Relaxed surfaces of FePt4 (I4/m)

Miller indices refer to the conventional cell with roughly a = 6.2 Å, c = 3.9 Å. A slab's termination, or an adsorbate's site, needn't be the most stable one. Unless it was free, the lattice is the bulk crystal's, which may come from another functional.

A (001) slab (4 Fe and 16 Pt atoms, net moment 17.2 μB), relaxed in RPBE:
20
Lattice="6.242 0 0 0 6.242 0 0 0 20.1466" pbc="T T F"
Pt 2.48 1.274 7.156
Pt 4.968 2.48 7.156
Pt 1.274 3.762 7.156
Pt 3.762 4.968 7.156
Fe 0 0 7.263
Fe 3.121 3.121 9.046
Pt 4.396 0.626 9.086
Pt 0.626 1.846 9.086
Pt 5.616 4.396 9.086
Pt 1.846 5.616 9.086
Fe 0 0 11.101
Pt 2.495 1.275 11.06
Pt 4.967 2.495 11.06
Pt 1.275 3.747 11.06
Pt 3.747 4.967 11.06
Fe 3.121 3.121 12.884
Pt 4.395 0.641 12.991
Pt 0.641 1.847 12.991
Pt 5.601 4.395 12.991
Pt 1.847 5.601 12.991

A (001) slab with C added as an adsorbate (1 C, 4 Fe and 16 Pt atoms, net moment 16.6 μB), relaxed in RPBE with the first 10 atoms held:
21
Lattice="6.242 0 0 0 6.242 0 0 0 20.1466" pbc="T T F"
Pt 2.48 1.274 5.906
Pt 4.968 2.48 5.906
Pt 1.274 3.762 5.906
Pt 3.762 4.968 5.906
Fe 0 0 6.013
Pt 4.396 0.626 7.836
Pt 0.626 1.846 7.836
Fe 3.121 3.121 7.796
Pt 5.616 4.396 7.836
Pt 1.846 5.616 7.836
Fe 0 0 9.746
Pt 2.521 1.269 9.826
Pt 4.973 2.521 9.826
Pt 1.269 3.721 9.826
Pt 3.721 4.973 9.826
Fe 3.121 3.121 11.627
Pt 4.36 0.638 11.844
Pt 0.637 1.883 11.844
Pt 5.604 4.36 11.844
Pt 1.882 5.604 11.844
C 0.001 0.001 12.284

A (001) slab with O added as an adsorbate (4 Fe, 1 O and 16 Pt atoms, net moment 16.9 μB), relaxed in RPBE with the first 10 atoms held:
21
Lattice="6.242 0 0 0 6.242 0 0 0 20.1466" pbc="T T F"
Pt 2.48 1.274 5.906
Pt 4.968 2.48 5.906
Pt 1.274 3.762 5.906
Pt 3.762 4.968 5.906
Fe 0 0 6.013
Pt 4.396 0.626 7.836
Pt 0.626 1.846 7.836
Fe 3.121 3.121 7.796
Pt 5.616 4.396 7.836
Pt 1.846 5.616 7.836
Fe 0.01 0.004 9.847
Pt 2.488 1.237 9.83
Pt 4.948 2.507 9.789
Pt 1.291 3.746 9.799
Pt 3.748 4.975 9.801
Pt 4.393 0.687 11.739
Pt 0.601 1.828 11.707
Pt 5.62 4.418 11.69
Fe 3.132 3.121 11.756
Pt 1.889 5.709 11.878
O 2.436 4.153 13.013
